Relaxed structures: P63/mmc AlTi4N3(0001) on Pm-3m YAg(110)

12 cells of AlTi4N3(0001) on 5 of YAg(110), with [1-210] along [1-1-2]; the film is strained by +1.0% and −1.0% in the plane and +0.1% along its normal. The learned potential PET-MAD placed the film on the substrate, for up to three pairs of terminations. DFT then relaxed up to 6 Å on each side of the interface, with the rest of the substrate held and the rest of the film rigid, and the same atoms of each slab alone.

The interface (25 Ag, 12 Al, 36 N, 48 Ti and 25 Y atoms), relaxed in r2SCAN+rVV10:
146
Lattice="-7.22 5.1053 0 -3.61 -10.2106 0 0 0 35.84" pbc="T T F"
Y -7.219 -5.108 6.791
Y -3.609 -5.108 6.791
Y -7.219 -0.003 6.791
Y -3.609 -0.003 6.791
Y -7.219 5.102 6.791
Ag -5.416 -7.662 7.008
Ag -9.026 -2.556 7.008
Ag -5.416 -2.556 7.008
Ag -1.806 -2.556 7.008
Ag -5.416 2.549 7.008
Ag -9.024 -5.109 9.264
Ag -5.414 -5.109 9.264
Ag -9.024 -0.004 9.264
Ag -5.414 -0.004 9.264
Ag -1.804 -0.004 9.264
Y -3.611 -7.663 9.372
Y -7.221 -2.558 9.372
Y -3.611 -2.558 9.372
Y -7.221 2.548 9.372
Y -3.611 2.548 9.372
Ag -5.415 -7.658 11.905
Y -7.22 -5.105 11.905
Y -3.61 -5.105 11.905
Ag -9.025 -2.553 11.905
Ag -5.415 -2.553 11.905
Ag -1.805 -2.553 11.905
Y -7.22 0 11.905
Y -3.61 0 11.905
Y 0 0 11.905
Ag -5.415 2.553 11.905
Ag -5.385 -5.153 14.379
Ag -9.044 -5.079 14.37
Ag -1.833 -5.059 14.39
Y -7.217 -2.529 14.416
Ag -5.41 -0.005 14.376
Ag -1.777 -0.047 14.39
Y -3.594 2.515 14.44
Y -3.605 -7.674 14.534
Y -3.622 -2.566 14.512
Y -7.204 2.554 14.505
Y -7.218 -5.129 16.839
Y -3.594 -0.054 16.927
Y -7.251 0.032 16.917
Y -3.604 -5.087 16.976
Y -7.22 5.035 16.981
Ag -5.462 -7.498 17.145
Ag -8.91 -2.73 17.098
Ag -1.818 -2.599 17.221
Ag -5.713 -2.545 17.227
Ag -5.155 2.509 17.232
Ti -4.97 -8.464 19.645
Ti -7.388 -6.715 19.641
Ti -4.343 -2.466 19.627
Ti -9.514 -2.002 19.636
Ti -6.519 2.209 19.616
Ti -4.706 -5.443 19.707
Ti -9.761 -5.008 19.717
Ti -1.975 -4.188 19.658
Ti -7.088 -3.734 19.661
Ti -1.671 -1.163 19.659
Ti -6.769 -0.769 19.706
Ti -4.096 0.518 19.726
N -3.984 -7.014 20.778
N -6.399 -5.301 20.805
N -3.677 -4.027 20.798
N -8.789 -3.578 20.785
N -0.978 -2.748 20.778
N -6.063 -2.335 20.782
N -3.372 -1.05 20.804
N -8.493 -0.628 20.799
N -0.659 0.225 20.823
N -5.8 0.662 20.8
N -3.064 1.933 20.776
N -5.484 3.614 20.779
Ti -3.276 -8.562 22
Ti -5.69 -6.882 21.992
Ti -2.983 -5.599 22.003
Ti -8.089 -5.171 22.005
Ti -5.384 -3.884 21.999
Ti -2.681 -2.618 21.99
Ti -7.795 -2.2 21.998
Ti -5.085 -0.926 22.007
Ti -2.373 0.363 22.007
Ti -7.491 0.793 22.001
Ti -4.787 2.067 21.994
Ti -7.187 3.757 21.998
N -4.983 -8.428 23.263
N -7.392 -6.731 23.26
N -4.684 -5.455 23.263
N -9.797 -5.026 23.264
N -1.978 -4.175 23.262
N -7.089 -3.75 23.263
N -4.381 -2.478 23.263
N -9.493 -2.049 23.264
N -1.674 -1.203 23.262
N -6.789 -0.772 23.263
N -4.08 0.505 23.264
N -6.486 2.205 23.263
Ti -3.98 -7.014 24.506
Ti -6.386 -5.312 24.506
Ti -3.679 -4.036 24.506
Ti -8.793 -3.61 24.506
Ti -6.086 -2.334 24.506
Ti -3.378 -1.058 24.506
Ti -8.492 -0.632 24.506
Ti -0.671 0.219 24.506
Ti -5.785 0.644 24.506
Ti -3.077 1.921 24.506
Ti -8.192 2.346 24.506
Ti -5.484 3.622 24.506
N -3.279 -8.578 25.703
N -5.685 -6.876 25.703
N -2.978 -5.6 25.703
N -8.092 -5.174 25.703
N -5.384 -3.898 25.703
N -2.677 -2.622 25.703
N -7.791 -2.196 25.703
N -5.084 -0.92 25.703
N -2.376 0.356 25.703
N -7.49 0.782 25.703
N -4.783 2.058 25.703
N -7.189 3.76 25.703
Ti -4.987 -8.441 26.855
Ti -7.393 -6.739 26.855
Ti -4.686 -5.463 26.855
Ti -9.8 -5.038 26.855
Ti -1.978 -4.187 26.855
Ti -7.092 -3.761 26.855
Ti -4.385 -2.485 26.855
Ti -9.499 -2.059 26.855
Ti -1.677 -1.209 26.855
Ti -6.792 -0.783 26.855
Ti -4.084 0.493 26.855
Ti -6.491 2.195 26.855
Al -3.989 -7.044 29.076
Al -6.395 -5.342 29.076
Al -3.688 -4.066 29.076
Al -8.802 -3.64 29.076
Al -6.094 -2.364 29.076
Al -3.387 -1.088 29.076
Al -8.501 -0.662 29.076
Al -0.679 0.189 29.076
Al -5.794 0.614 29.076
Al -3.086 1.89 29.076
Al -8.2 2.316 29.076
Al -5.493 3.592 29.076

The strained slab of P63/mmc AlTi4N3(0001) alone (12 Al, 36 N and 48 Ti atoms), relaxed in r2SCAN+rVV10:
96
Lattice="-7.22 5.1053 0 -3.61 -10.2106 0 0 0 23.04" pbc="T T F"
Ti -4.982 -8.438 6.833
Ti -7.389 -6.737 6.833
Ti -4.681 -5.46 6.833
Ti -9.795 -5.035 6.833
Ti -1.974 -4.184 6.833
Ti -7.088 -3.758 6.833
Ti -4.38 -2.482 6.833
Ti -9.495 -2.057 6.833
Ti -1.673 -1.206 6.833
Ti -6.787 -0.78 6.833
Ti -4.08 0.496 6.833
Ti -6.486 2.198 6.833
N -3.979 -7.021 7.948
N -6.385 -5.319 7.948
N -3.678 -4.042 7.948
N -8.792 -3.617 7.948
N -6.085 -2.341 7.948
N -3.377 -1.064 7.948
N -8.491 -0.639 7.948
N -0.669 0.212 7.948
N -5.784 0.637 7.948
N -3.076 1.914 7.948
N -8.19 2.339 7.948
N -5.483 3.616 7.948
Ti -3.278 -8.585 9.16
Ti -5.685 -6.883 9.16
Ti -2.977 -5.606 9.16
Ti -8.091 -5.181 9.16
Ti -5.384 -3.905 9.16
Ti -2.676 -2.628 9.16
Ti -7.791 -2.203 9.16
Ti -5.083 -0.927 9.16
Ti -2.376 0.35 9.16
Ti -7.49 0.775 9.16
Ti -4.782 2.052 9.16
Ti -7.189 3.753 9.16
N -4.983 -8.444 10.424
N -7.39 -6.743 10.424
N -4.682 -5.466 10.424
N -9.797 -5.041 10.424
N -1.975 -4.19 10.424
N -7.089 -3.765 10.424
N -4.382 -2.488 10.424
N -9.496 -2.063 10.424
N -1.674 -1.212 10.424
N -6.788 -0.786 10.424
N -4.081 0.49 10.424
N -6.487 2.192 10.424
Ti -3.98 -7.026 11.661
Ti -6.386 -5.324 11.661
Ti -3.679 -4.048 11.661
Ti -8.793 -3.622 11.661
Ti -6.085 -2.346 11.661
Ti -3.378 -1.07 11.661
Ti -8.492 -0.644 11.661
Ti -0.67 0.207 11.661
Ti -5.785 0.632 11.661
Ti -3.077 1.908 11.661
Ti -8.191 2.334 11.661
Ti -5.484 3.61 11.661
N -3.278 -8.59 12.858
N -5.685 -6.888 12.858
N -2.978 -5.612 12.858
N -8.092 -5.186 12.858
N -5.384 -3.91 12.858
N -2.677 -2.634 12.858
N -7.791 -2.208 12.858
N -5.083 -0.932 12.858
N -2.376 0.344 12.858
N -7.49 0.77 12.858
N -4.783 2.046 12.858
N -7.189 3.748 12.858
Ti -4.986 -8.453 14.01
Ti -7.393 -6.752 14.01
Ti -4.686 -5.475 14.01
Ti -9.8 -5.05 14.01
Ti -1.978 -4.199 14.01
Ti -7.092 -3.773 14.01
Ti -4.385 -2.497 14.01
Ti -9.499 -2.072 14.01
Ti -1.677 -1.221 14.01
Ti -6.791 -0.795 14.01
Ti -4.084 0.481 14.01
Ti -6.49 2.183 14.01
Al -3.988 -7.056 16.231
Al -6.395 -5.354 16.231
Al -3.688 -4.078 16.231
Al -8.802 -3.653 16.231
Al -6.094 -2.376 16.231
Al -3.387 -1.1 16.231
Al -8.501 -0.674 16.231
Al -0.679 0.176 16.231
Al -5.793 0.602 16.231
Al -3.086 1.878 16.231
Al -8.2 2.304 16.231
Al -5.493 3.58 16.231

The interface (25 Ag, 12 Al, 36 N, 48 Ti and 25 Y atoms), relaxed in r2SCAN+rVV10:
146
Lattice="-7.22 5.1053 0 -3.61 -10.2106 0 0 0 35.84" pbc="T T F"
Y -7.219 -5.108 6.86
Y -3.609 -5.108 6.86
Y -7.219 -0.003 6.86
Y -3.609 -0.003 6.86
Y -7.219 5.102 6.86
Ag -5.416 -7.662 7.076
Ag -9.026 -2.556 7.076
Ag -5.416 -2.556 7.076
Ag -1.806 -2.556 7.076
Ag -5.416 2.549 7.076
Ag -9.024 -5.109 9.333
Ag -5.414 -5.109 9.333
Ag -9.024 -0.004 9.333
Ag -5.414 -0.004 9.333
Ag -1.804 -0.004 9.333
Y -3.611 -7.663 9.44
Y -7.221 -2.558 9.44
Y -3.611 -2.558 9.44
Y -7.221 2.548 9.44
Y -3.611 2.548 9.44
Ag -5.415 -7.658 11.973
Y -7.22 -5.105 11.973
Y -3.61 -5.105 11.973
Ag -9.025 -2.553 11.973
Ag -5.415 -2.553 11.973
Ag -1.805 -2.553 11.973
Y -7.22 0 11.973
Y -3.61 0 11.973
Y 0 0 11.973
Ag -5.415 2.553 11.973
Ag -9.028 -5.088 14.423
Ag -9.02 -0.001 14.389
Ag -5.455 0.023 14.424
Y -3.613 -7.659 14.539
Y -7.248 -7.632 14.502
Ag -5.394 -5.108 14.481
Y -3.619 -2.56 14.528
Y -7.216 -2.518 14.546
Ag -1.796 -0.01 14.484
Y -7.212 2.559 14.569
Y -3.693 -0.019 16.941
Y -3.484 -5.132 16.988
Y -7.185 -4.886 16.985
Y -7.331 0.058 17.038
Y -7.177 5.074 16.967
Ag -5.58 -7.608 17.054
Ag -1.948 -2.382 17.237
Ag -9.07 -2.579 17.332
Ag -5.232 -2.623 17.349
Ag -4.974 2.659 17.375
Al -4.566 -7.668 19.502
Al -9.383 -4.242 19.516
Al -6.912 -2.746 19.486
Al -1.597 -0.464 19.517
Al -6.411 2.994 19.504
Al -7.248 -6.156 19.645
Al -4.814 -4.587 19.601
Al -1.715 -3.547 19.553
Al -4.104 -1.753 19.606
Al -9.23 -1.163 19.569
Al -3.91 1.347 19.638
Al -6.34 0.025 19.725
Ti -6.951 4.586 21.745
Ti -3.013 -7.766 21.793
Ti -5.455 -6.091 21.821
Ti -2.779 -4.783 21.781
Ti -7.821 -4.366 21.766
Ti -5.165 -3.064 21.83
Ti -2.424 -1.826 21.807
Ti -7.556 -1.366 21.815
Ti -2.131 1.18 21.792
Ti -7.254 1.589 21.811
Ti -4.573 2.854 21.837
Ti -4.819 -0.112 21.869
N -4.034 -9.179 22.927
N -3.742 -6.209 22.939
N -8.859 -5.763 22.938
N -3.448 -3.223 22.948
N -8.542 -2.804 22.938
N -0.723 -1.94 22.938
N -6.456 -7.484 22.954
N -6.144 -4.51 22.953
N -5.852 -1.513 22.972
N -3.111 -0.248 22.956
N -8.272 0.186 22.951
N -5.555 1.446 22.974
Ti -9.55 -4.212 24.145
Ti -1.419 -0.378 24.147
Ti -4.736 -7.618 24.155
Ti -7.145 -5.909 24.159
Ti -4.433 -4.639 24.155
Ti -1.734 -3.362 24.155
Ti -6.85 -2.936 24.159
Ti -4.132 -1.66 24.17
Ti -9.257 -1.23 24.153
Ti -6.549 0.043 24.174
Ti -3.827 1.321 24.168
Ti -6.251 3.026 24.159
N -3.033 -7.758 25.409
N -5.44 -6.056 25.409
N -2.733 -4.78 25.409
N -7.847 -4.354 25.409
N -5.139 -3.078 25.409
N -2.432 -1.802 25.409
N -7.546 -1.376 25.409
N -4.838 -0.1 25.409
N -2.131 1.177 25.409
N -7.245 1.602 25.409
N -4.537 2.878 25.409
N -6.944 4.58 25.409
Ti -4.037 -9.171 26.647
Ti -6.443 -7.47 26.647
Ti -3.736 -6.193 26.647
Ti -8.85 -5.768 26.647
Ti -6.142 -4.492 26.647
Ti -3.435 -3.215 26.647
Ti -8.549 -2.79 26.647
Ti -0.727 -1.939 26.647
Ti -5.842 -1.514 26.647
Ti -3.134 -0.237 26.647
Ti -8.248 0.188 26.647
Ti -5.541 1.465 26.647
N -4.737 -7.609 27.879
N -7.144 -5.907 27.879
N -4.436 -4.63 27.879
N -9.55 -4.205 27.879
N -1.729 -3.354 27.879
N -6.843 -2.929 27.879
N -4.135 -1.652 27.879
N -9.249 -1.227 27.879
N -1.428 -0.376 27.879
N -6.542 0.05 27.879
N -3.834 1.326 27.879
N -6.241 3.028 27.879
Ti -3.032 -7.751 29.014
Ti -5.438 -6.05 29.014
Ti -2.731 -4.773 29.014
Ti -7.845 -4.348 29.014
Ti -5.138 -3.071 29.014
Ti -2.43 -1.795 29.014
Ti -7.544 -1.37 29.014
Ti -4.837 -0.093 29.014
Ti -2.129 1.183 29.014
Ti -7.243 1.609 29.014
Ti -4.536 2.885 29.014
Ti -6.943 4.587 29.014

The strained slab of P63/mmc AlTi4N3(0001) alone (12 Al, 36 N and 48 Ti atoms), relaxed in r2SCAN+rVV10:
96
Lattice="-7.22 5.1053 0 -3.61 -10.2106 0 0 0 23.04" pbc="T T F"
Al -4.747 -7.62 6.8
Al -7.154 -5.918 6.8
Al -4.447 -4.642 6.8
Al -9.56 -4.217 6.8
Al -1.739 -3.365 6.8
Al -6.853 -2.94 6.8
Al -4.145 -1.664 6.8
Al -9.259 -1.239 6.8
Al -1.438 -0.388 6.8
Al -6.552 0.038 6.8
Al -3.844 1.314 6.8
Al -6.251 3.016 6.8
Ti -3.038 -7.756 9.014
Ti -5.444 -6.054 9.014
Ti -2.737 -4.777 9.014
Ti -7.851 -4.352 9.014
Ti -5.143 -3.076 9.014
Ti -2.436 -1.799 9.015
Ti -7.55 -1.374 9.014
Ti -4.843 -0.097 9.014
Ti -2.135 1.179 9.014
Ti -7.249 1.604 9.014
Ti -4.542 2.881 9.014
Ti -6.949 4.582 9.014
N -4.037 -9.168 10.178
N -6.444 -7.467 10.178
N -3.737 -6.19 10.178
N -8.851 -5.765 10.178
N -6.143 -4.489 10.178
N -3.436 -3.212 10.178
N -8.55 -2.787 10.178
N -0.728 -1.936 10.178
N -5.842 -1.51 10.178
N -3.135 -0.234 10.178
N -8.249 0.191 10.178
N -5.542 1.468 10.178
Ti -4.735 -7.602 11.384
Ti -7.142 -5.9 11.384
Ti -4.434 -4.624 11.384
Ti -9.549 -4.198 11.384
Ti -1.727 -3.347 11.384
Ti -6.841 -2.922 11.384
Ti -4.134 -1.646 11.384
Ti -9.248 -1.22 11.384
Ti -1.426 -0.369 11.384
Ti -6.54 0.056 11.384
Ti -3.833 1.333 11.384
Ti -6.239 3.034 11.384
N -3.031 -7.743 12.627
N -5.438 -6.042 12.627
N -2.731 -4.765 12.627
N -7.845 -4.34 12.627
N -5.137 -3.063 12.627
N -2.43 -1.787 12.627
N -7.544 -1.362 12.627
N -4.836 -0.085 12.627
N -2.129 1.191 12.627
N -7.243 1.616 12.627
N -4.536 2.893 12.627
N -6.942 4.595 12.627
Ti -4.035 -9.157 13.864
Ti -6.441 -7.455 13.864
Ti -3.734 -6.179 13.864
Ti -8.848 -5.753 13.864
Ti -6.14 -4.477 13.864
Ti -3.433 -3.201 13.864
Ti -8.547 -2.775 13.864
Ti -0.725 -1.924 13.864
Ti -5.84 -1.499 13.864
Ti -3.132 -0.223 13.864
Ti -8.246 0.203 13.864
Ti -5.539 1.479 13.864
N -4.735 -7.594 15.097
N -7.142 -5.892 15.097
N -4.434 -4.616 15.097
N -9.548 -4.19 15.097
N -1.727 -3.34 15.097
N -6.841 -2.914 15.097
N -4.133 -1.638 15.097
N -9.247 -1.212 15.097
N -1.426 -0.361 15.097
N -6.54 0.064 15.097
N -3.832 1.34 15.097
N -6.239 3.042 15.097
Ti -3.03 -7.737 16.231
Ti -5.436 -6.035 16.231
Ti -2.729 -4.759 16.231
Ti -7.843 -4.333 16.231
Ti -5.136 -3.057 16.231
Ti -2.428 -1.78 16.231
Ti -7.542 -1.355 16.231
Ti -4.835 -0.079 16.231
Ti -2.127 1.198 16.231
Ti -7.241 1.623 16.231
Ti -4.534 2.899 16.231
Ti -6.941 4.601 16.231
